Relaxed structures from a DFT study of interstitial W at the 30° Shockley partial in Si (Fd-3m)

They can include metastable forms and reference structures, such as a clean host or a free molecule. Learned potentials proposed many of the starting structures, and made any amorphous part.

The defect in the dipole's cell (Si576W, charge +2), relaxed in r2SCAN:
577
Lattice="20.5541 -18.8822 0.9265 19.5229 18.8822 -0.7957 0 0 15.3992" pbc="T T T"
Si 11.992 9.031 -0.318
Si 27.566 9.823 -0.261
Si 16.495 5.887 -0.15
Si 25.369 6.689 -0.188
Si 25.356 9.035 -0.186
Si 14.234 9.802 -0.205
Si 14.266 12.167 -0.188
Si 16.545 3.532 -0.083
Si 23.221 3.539 -0.074
Si 23.163 5.891 -0.126
Si 18.719 6.668 -0.122
Si 18.704 9.024 -0.138
Si 20.926 9.809 -0.134
Si 20.94 12.165 -0.105
Si 16.506 12.948 -0.117
Si 23.158 12.953 -0.131
Si 23.197 15.308 -0.065
Si 21.013 2.742 -0.041
Si 16.57 15.307 -0.046
Si 18.809 16.105 -0.019
Si 12.379 -0.41 0.143
Si 18.912 -0.399 0.085
Si 14.55 0.39 0.07
Si 21.117 0.389 0.061
Si 25.757 -2.749 0.245
Si 12.424 -2.778 0.267
Si 28.09 -6.662 0.399
Si 10.29 -6.034 0.436
Si 10.286 -3.725 0.438
Si 30.332 -3.449 0.431
Si 30.327 -5.842 0.499
Si 8.051 -6.724 0.561
Si 5.88 -2.77 0.672
Si 32.621 -2.777 0.804
Si 5.957 -0.39 0.849
Si 3.793 0.411 0.94
Si 39.561 -0.409 1.069
Si 37.369 0.395 1.117
Si 32.981 -0.451 1.168
Si 4.066 2.766 1.164
Si 6.334 3.531 1.244
Si 6.378 5.896 1.32
Si 33.106 3.581 1.428
Si 33.129 5.929 1.467
Si 8.626 6.649 1.519
Si 30.874 2.86 1.558
Si 28.692 6.71 1.595
Si 28.691 9.059 1.641
Si 10.875 9.841 1.58
Si 9.189 -0.624 1.719
Si 10.948 2.695 1.681
Si 13.133 5.88 1.681
Si 26.484 5.931 1.73
Si 15.357 9.027 1.736
Si 24.247 9.805 1.75
Si 28.846 -0.406 1.843
Si 13.171 3.517 1.763
Si 26.544 3.582 1.759
Si 19.836 5.883 1.811
Si 15.364 6.666 1.759
Si 22.051 6.668 1.8
Si 22.033 9.021 1.788
Si 17.588 9.807 1.783
Si 17.61 12.166 1.811
Si 24.253 12.154 1.776
Si 19.838 12.953 1.828
Si 24.478 0.406 1.911
Si 31.014 0.525 1.861
Si 17.673 2.743 1.864
Si 24.342 2.759 1.858
Si 19.889 3.529 1.869
Si 19.892 15.31 1.9
Si 22.116 16.108 1.883
Si 15.594 -0.401 2.043
Si 22.267 -0.4 1.98
Si 11.248 0.369 2.039
Si 17.799 0.391 2.005
Si 17.961 -16.118 2.098
Si 20.189 -15.32 2.081
Si 20.176 -3.536 2.113
Si 15.726 -2.755 2.129
Si 22.397 -2.754 2.115
Si 20.24 -12.963 2.152
Si 15.821 -12.166 2.202
Si 22.47 -12.18 2.169
Si 15.819 -9.814 2.229
Si 22.486 -9.819 2.198
Si 18.038 -9.03 2.193
Si 24.72 -9.043 2.245
Si 18.014 -6.675 2.18
Si 24.708 -6.68 2.221
Si 13.573 -5.907 2.244
Si 20.234 -5.892 2.17
Si 13.527 -3.553 2.194
Si 26.903 -3.534 2.207
Si 11.39 -9.065 2.347
Si 26.942 -5.898 2.299
Si 9.172 -2.884 2.33
Si 29.132 -2.718 2.295
Si 29.201 -9.85 2.402
Si 11.376 -6.725 2.372
Si 31.452 -6.656 2.463
Si 6.941 -5.954 2.501
Si 6.963 -3.615 2.547
Si 33.708 -5.927 2.657
Si 33.767 -3.567 2.727
Si 7.26 0.367 2.697
Si 36.025 -2.778 2.813
Si 2.726 -0.405 2.858
Si 0.537 0.4 2.909
Si 36.284 -0.419 3.033
Si 34.105 0.386 3.114
Si 7.479 2.708 3.152
Si 34.175 2.758 3.315
Si 32.06 6.714 3.424
Si 9.748 3.434 3.537
Si 29.853 3.784 3.542
Si 9.752 5.826 3.478
Si 11.993 9.03 3.532
W 29.706 1.406 3.635
Si 29.791 6.096 3.564
Si 11.986 6.649 3.579
Si 14.232 9.807 3.65
Si 27.576 9.813 3.587
Si 14.314 2.736 3.729
Si 27.561 2.839 3.719
Si 16.491 5.882 3.7
Si 23.169 5.889 3.724
Si 18.716 6.665 3.728
Si 25.379 6.682 3.673
Si 18.704 9.022 3.71
Si 25.361 9.034 3.666
Si 20.927 9.809 3.715
Si 14.26 12.175 3.675
Si 20.946 12.166 3.742
Si 16.5 12.95 3.738
Si 23.167 12.954 3.716
Si 27.616 0.316 3.817
Si 21.014 2.744 3.803
Si 16.539 3.525 3.768
Si 23.222 3.535 3.778
Si 16.557 15.309 3.816
Si 23.218 15.312 3.779
Si 18.795 16.106 3.838
Si 18.95 -0.398 3.92
Si 25.436 -0.432 3.917
Si 14.438 0.386 3.95
Si 21.155 0.392 3.9
Si 21.279 -16.114 3.996
Si 16.871 -15.32 4.047
Si 23.52 -15.32 4.022
Si 19.056 -2.752 4.028
Si 12.226 -0.429 4.048
Si 16.912 -12.963 4.112
Si 23.577 -12.961 4.097
Si 19.136 -12.175 4.086
Si 19.143 -9.817 4.115
Si 21.37 -9.035 4.119
Si 21.349 -6.676 4.105
Si 16.904 -5.895 4.106
Si 23.58 -5.903 4.132
Si 16.846 -3.541 4.053
Si 23.515 -3.543 4.066
Si 12.417 -2.775 4.124
Si 25.753 -2.778 4.107
Si 25.82 -12.186 4.162
Si 12.506 -9.828 4.246
Si 25.845 -9.818 4.184
Si 14.718 -9.034 4.166
Si 14.691 -6.682 4.157
Si 28.086 -9.039 4.3
Si 28.095 -6.657 4.253
Si 10.246 -5.916 4.294
Si 10.227 -3.554 4.301
Si 30.35 -3.439 4.286
Si 8.045 -6.72 4.408
Si 30.333 -5.836 4.352
Si 5.921 -2.79 4.513
Si 6.138 -0.428 4.635
Si 32.65 -2.79 4.655
Si 3.931 0.393 4.743
Si 39.501 -0.409 4.949
Si 37.309 0.396 5.016
Si 4.086 2.757 5.003
Si 33.139 -0.499 5.061
Si 6.348 3.521 5.077
Si 6.386 5.89 5.161
Si 31.119 0.513 5.318
Si 33.114 3.608 5.263
Si 33.138 5.949 5.341
Si 8.631 6.646 5.364
Si 10.875 9.842 5.429
Si 10.921 2.681 5.546
Si 30.916 2.837 5.534
Si 13.124 5.869 5.534
Si 28.677 6.725 5.542
Si 28.683 9.069 5.507
Si 13.156 3.501 5.617
Si 26.479 5.91 5.597
Si 15.359 6.657 5.609
Si 22.052 6.667 5.649
Si 15.356 9.02 5.584
Si 22.032 9.02 5.636
Si 17.588 9.803 5.632
Si 24.246 9.803 5.601
Si 24.249 12.151 5.629
Si 17.678 2.744 5.709
Si 24.31 2.754 5.721
Si 19.892 3.529 5.718
Si 26.512 3.549 5.676
Si 19.837 5.883 5.659
Si 17.615 12.162 5.657
Si 19.843 12.952 5.674
Si 19.901 15.309 5.742
Si 22.127 16.11 5.722
Si 15.629 -0.402 5.847
Si 28.983 -0.299 5.831
Si 17.825 0.392 5.825
Si 20.183 -15.318 5.933
Si 22.231 -0.405 5.857
Si 24.428 0.404 5.864
Si 17.953 -16.117 5.954
Si 20.236 -12.96 6.004
Si 22.467 -12.173 6.021
Si 22.488 -9.812 6.049
Si 18.039 -9.028 6.046
Si 18.012 -6.674 6.035
Si 20.231 -5.893 6.024
Si 13.533 -3.557 6.042
Si 20.171 -3.539 5.967
Si 15.731 -2.756 5.971
Si 22.39 -2.757 5.976
Si 11.091 0.349 5.987
Si 15.829 -12.158 6.054
Si 15.822 -9.809 6.084
Si 24.723 -9.032 6.096
Si 24.718 -6.666 6.074
Si 13.577 -5.91 6.087
Si 26.956 -5.877 6.149
Si 26.925 -3.503 6.073
Si 29.165 -2.67 6.135
Si 11.388 -9.07 6.18
Si 11.379 -6.73 6.174
Si 29.203 -9.852 6.251
Si 31.45 -6.656 6.318
Si 9.146 -2.874 6.306
Si 6.935 -5.957 6.355
Si 6.945 -3.619 6.425
Si 33.701 -5.915 6.524
Si 33.747 -3.55 6.613
Si 7.097 0.396 6.648
Si 36.01 -2.772 6.679
Si 2.784 -0.403 6.652
Si 0.592 0.4 6.717
Si 9.145 -0.621 6.96
Si 36.225 -0.414 6.954
Si 7.45 2.726 7.022
Si 34.037 0.404 7.069
Si 34.166 2.776 7.166
Si 9.745 5.831 7.331
Si 32.028 6.723 7.284
Si 9.733 3.442 7.393
Si 29.82 5.943 7.422
Si 11.983 6.649 7.429
Si 11.993 9.029 7.381
Si 27.562 9.828 7.44
Si 29.807 3.596 7.456
Si 16.496 5.886 7.548
Si 25.368 6.678 7.533
Si 25.356 9.028 7.515
Si 14.235 9.801 7.498
Si 14.268 12.166 7.521
Si 14.327 2.736 7.574
Si 27.631 2.783 7.595
Si 16.546 3.53 7.615
Si 23.206 3.537 7.643
Si 23.16 5.889 7.579
Si 18.72 6.667 7.577
Si 18.705 9.023 7.56
Si 20.927 9.808 7.565
Si 20.941 12.164 7.592
Si 16.508 12.946 7.584
Si 23.159 12.952 7.567
Si 23.198 15.308 7.632
Si 27.779 0.441 7.7
Si 21.003 2.74 7.658
Si 16.572 15.304 7.659
Si 18.813 16.104 7.683
Si 21.29 -16.115 7.838
Si 12.38 -0.411 7.84
Si 18.907 -0.4 7.782
Si 25.594 -0.4 7.764
Si 14.551 0.389 7.768
Si 21.111 0.388 7.767
Si 16.866 -15.316 7.899
Si 23.53 -15.323 7.861
Si 23.582 -12.963 7.94
Si 19.135 -12.173 7.938
Si 16.839 -3.538 7.906
Si 23.528 -3.539 7.918
Si 19.047 -2.752 7.881
Si 16.913 -12.96 7.968
Si 25.824 -12.193 8.006
Si 19.146 -9.817 7.966
Si 25.846 -9.823 8.031
Si 14.709 -9.031 8.019
Si 21.371 -9.033 7.971
Si 14.683 -6.682 8.011
Si 21.353 -6.676 7.955
Si 16.894 -5.892 7.959
Si 23.58 -5.896 7.983
Si 12.424 -2.779 7.966
Si 25.753 -2.749 7.96
Si 12.495 -9.813 8.102
Si 28.084 -9.041 8.148
Si 28.091 -6.659 8.104
Si 10.289 -6.035 8.137
Si 10.285 -3.725 8.136
Si 30.334 -3.44 8.146
Si 30.325 -5.835 8.202
Si 8.048 -6.721 8.255
Si 5.88 -2.77 8.369
Si 32.606 -2.719 8.523
Si 5.959 -0.389 8.544
Si 3.796 0.412 8.635
Si 39.587 -0.413 8.773
Si 37.406 0.395 8.834
Si 4.066 2.766 8.862
Si 6.333 3.531 8.943
Si 32.833 -0.377 8.968
Si 6.378 5.896 9.019
Si 33.117 3.606 9.132
Si 33.138 5.945 9.183
Si 8.626 6.648 9.218
Si 28.683 6.744 9.333
Si 28.682 9.077 9.342
Si 10.876 9.84 9.277
Si 9.189 -0.624 9.416
Si 10.949 2.694 9.381
Si 30.906 2.886 9.376
Si 13.134 5.879 9.38
Si 26.492 5.913 9.447
Si 15.36 9.023 9.435
Si 13.172 3.516 9.462
Si 26.52 3.563 9.512
Si 19.835 5.882 9.512
Si 15.366 6.663 9.458
Si 22.049 6.67 9.504
Si 22.033 9.022 9.487
Si 17.59 9.805 9.483
Si 24.248 9.805 9.45
Si 17.614 12.163 9.51
Si 24.254 12.153 9.473
Si 19.842 12.951 9.527
Si 17.671 2.742 9.564
Si 24.33 2.75 9.566
Si 19.885 3.528 9.572
Si 19.898 15.307 9.599
Si 22.121 16.108 9.582
Si 15.593 -0.4 9.742
Si 22.251 -0.403 9.688
Si 28.829 -0.378 9.657
Si 11.248 0.368 9.737
Si 17.797 0.391 9.705
Si 24.446 0.396 9.66
Si 17.971 -16.117 9.796
Si 20.195 -15.318 9.778
Si 20.175 -3.538 9.814
Si 15.725 -2.753 9.829
Si 22.391 -2.755 9.821
Si 20.243 -12.961 9.852
Si 15.825 -12.156 9.906
Si 22.472 -12.178 9.868
Si 15.823 -9.808 9.932
Si 22.487 -9.819 9.898
Si 18.039 -9.026 9.894
Si 24.72 -9.041 9.944
Si 18.015 -6.674 9.881
Si 24.709 -6.679 9.923
Si 13.572 -5.904 9.944
Si 20.232 -5.892 9.871
Si 13.527 -3.551 9.893
Si 26.902 -3.529 9.922
Si 30.895 0.617 9.944
Si 26.94 -5.892 10.001
Si 9.172 -2.883 10.028
Si 29.125 -2.705 9.999
Si 29.201 -9.851 10.101
Si 11.386 -9.059 10.054
Si 11.376 -6.721 10.074
Si 31.454 -6.659 10.16
Si 6.941 -5.951 10.199
Si 6.963 -3.613 10.245
Si 33.705 -5.911 10.356
Si 33.755 -3.547 10.428
Si 7.259 0.366 10.396
Si 36.023 -2.779 10.512
Si 2.741 -0.407 10.558
Si 0.559 0.399 10.61
Si 36.306 -0.425 10.731
Si 34.14 0.38 10.811
Si 7.478 2.707 10.851
Si 34.204 2.76 11.005
Si 32.028 6.719 11.125
Si 9.747 3.433 11.237
Si 9.752 5.825 11.177
Si 11.993 9.028 11.23
Si 29.785 3.726 11.255
Si 29.786 6.034 11.251
Si 11.986 6.648 11.277
Si 14.233 9.805 11.345
Si 27.572 9.83 11.289
Si 14.314 2.736 11.43
Si 27.648 2.775 11.417
Si 16.491 5.881 11.4
Si 23.17 5.89 11.425
Si 18.715 6.666 11.428
Si 25.376 6.689 11.375
Si 18.705 9.022 11.411
Si 25.361 9.037 11.366
Si 20.927 9.81 11.416
Si 14.261 12.172 11.364
Si 20.948 12.166 11.442
Si 16.502 12.947 11.435
Si 23.169 12.954 11.415
Si 27.688 0.408 11.538
Si 21.012 2.743 11.505
Si 16.54 3.525 11.47
Si 23.214 3.537 11.481
Si 16.561 15.305 11.508
Si 23.221 15.311 11.479
Si 18.799 16.103 11.535
Si 18.944 -0.398 11.623
Si 25.519 -0.4 11.615
Si 21.143 0.391 11.605
Si 21.282 -16.114 11.696
Si 16.887 -15.315 11.744
Si 23.522 -15.32 11.722
Si 19.054 -2.751 11.728
Si 12.226 -0.428 11.748
Si 14.438 0.387 11.65
Si 16.921 -12.959 11.811
Si 23.578 -12.961 11.796
Si 19.14 -12.172 11.785
Si 19.146 -9.816 11.815
Si 21.37 -9.034 11.819
Si 21.35 -6.678 11.804
Si 16.903 -5.892 11.806
Si 23.575 -5.9 11.832
Si 16.847 -3.54 11.753
Si 23.522 -3.544 11.766
Si 12.417 -2.773 11.824
Si 25.741 -2.747 11.806
Si 25.82 -12.187 11.861
Si 12.51 -9.832 11.946
Si 25.844 -9.82 11.883
Si 14.715 -9.027 11.866
Si 14.693 -6.679 11.857
Si 28.084 -9.042 11.999
Si 28.094 -6.662 11.95
Si 10.245 -5.91 11.994
Si 30.332 -5.844 12.046
Si 10.227 -3.551 12.001
Si 30.349 -3.456 11.983
Si 8.043 -6.71 12.109
Si 5.923 -2.792 12.214
Si 32.636 -2.745 12.346
Si 6.141 -0.429 12.338
Si 3.936 0.392 12.447
Si 30.943 0.611 12.409
Si 39.524 -0.412 12.644
Si 32.995 -0.415 12.696
Si 37.34 0.394 12.697
Si 4.086 2.757 12.704
Si 6.348 3.52 12.777
Si 6.386 5.889 12.861
Si 33.134 3.612 12.95
Si 33.144 5.949 13.021
Si 30.934 2.863 13.067
Si 8.631 6.646 13.064
Si 10.875 9.839 13.127
Si 10.92 2.681 13.246
Si 13.124 5.87 13.234
Si 28.682 6.745 13.198
Si 28.683 9.077 13.202
Si 13.155 3.502 13.317
Si 26.521 3.559 13.326
Si 26.49 5.911 13.289
Si 15.358 6.658 13.308
Si 22.051 6.67 13.347
Si 15.356 9.02 13.282
Si 22.033 9.021 13.337
Si 17.588 9.803 13.332
Si 24.245 9.808 13.299
Si 24.249 12.154 13.33
Si 28.989 -0.357 13.371
Si 17.679 2.744 13.413
Si 24.33 2.749 13.408
Si 19.894 3.53 13.419
Si 19.837 5.884 13.359
Si 17.615 12.162 13.357
Si 19.843 12.952 13.374
Si 19.901 15.309 13.441
Si 22.128 16.109 13.422
Si 15.628 -0.401 13.549
Si 17.824 0.393 13.528
Si 24.429 0.395 13.526
Si 20.187 -15.317 13.635
Si 22.237 -0.404 13.554
Si 17.961 -16.119 13.652
Si 20.239 -12.96 13.704
Si 15.829 -12.154 13.749
Si 22.468 -12.173 13.721
Si 22.488 -9.814 13.748
Si 18.04 -9.026 13.744
Si 18.014 -6.674 13.734
Si 20.231 -5.893 13.722
Si 13.534 -3.555 13.742
Si 20.172 -3.539 13.665
Si 15.731 -2.754 13.671
Si 22.387 -2.756 13.67
Si 11.091 0.35 13.688
Si 15.824 -9.806 13.78
Si 24.722 -9.035 13.795
Si 24.716 -6.672 13.77
Si 13.578 -5.907 13.786
Si 26.95 -5.882 13.844
Si 26.919 -3.514 13.758
Si 29.154 -2.688 13.826
Si 29.202 -9.854 13.95
Si 11.388 -9.064 13.873
Si 11.38 -6.728 13.873
Si 31.45 -6.661 14.011
Si 9.146 -2.872 14.007
Si 6.936 -5.956 14.059
Si 6.946 -3.619 14.129
Si 33.701 -5.918 14.208
Si 33.752 -3.556 14.276
Si 36.012 -2.778 14.367
Si 2.785 -0.404 14.357
Si 0.592 0.398 14.421
Si 7.097 0.396 14.352
Si 36.22 -0.416 14.6
Si 9.146 -0.621 14.663
Si 34.036 0.414 14.656
Si 7.45 2.726 14.722
Si 34.167 2.774 14.854
Si 29.814 3.582 15.032
Si 9.745 5.831 15.031
Si 32.03 6.718 14.965
Si 9.732 3.443 15.094
Si 29.823 5.931 15.065
Si 11.982 6.65 15.129
Si 27.642 2.774 15.235
Si 27.83 0.429 15.285
Si 14.326 2.736 15.275
Si 25.628 -0.4 15.412
Si 21.29 -16.116 15.54
Si 16.868 -15.318 15.597
Si 23.53 -15.323 15.563
Si 23.582 -12.964 15.64
Si 19.135 -12.174 15.637
Si 16.84 -3.538 15.605
Si 23.53 -3.538 15.61
Si 19.049 -2.751 15.579
Si 16.912 -12.961 15.66
Si 25.824 -12.194 15.706
Si 19.146 -9.817 15.664
Si 25.846 -9.824 15.73
Si 14.71 -9.032 15.714
Si 21.371 -9.033 15.67
Si 14.683 -6.682 15.709
Si 21.355 -6.676 15.652
Si 16.895 -5.892 15.657
Si 23.582 -5.896 15.679
Si 12.496 -9.818 15.792
Si 28.084 -9.043 15.847
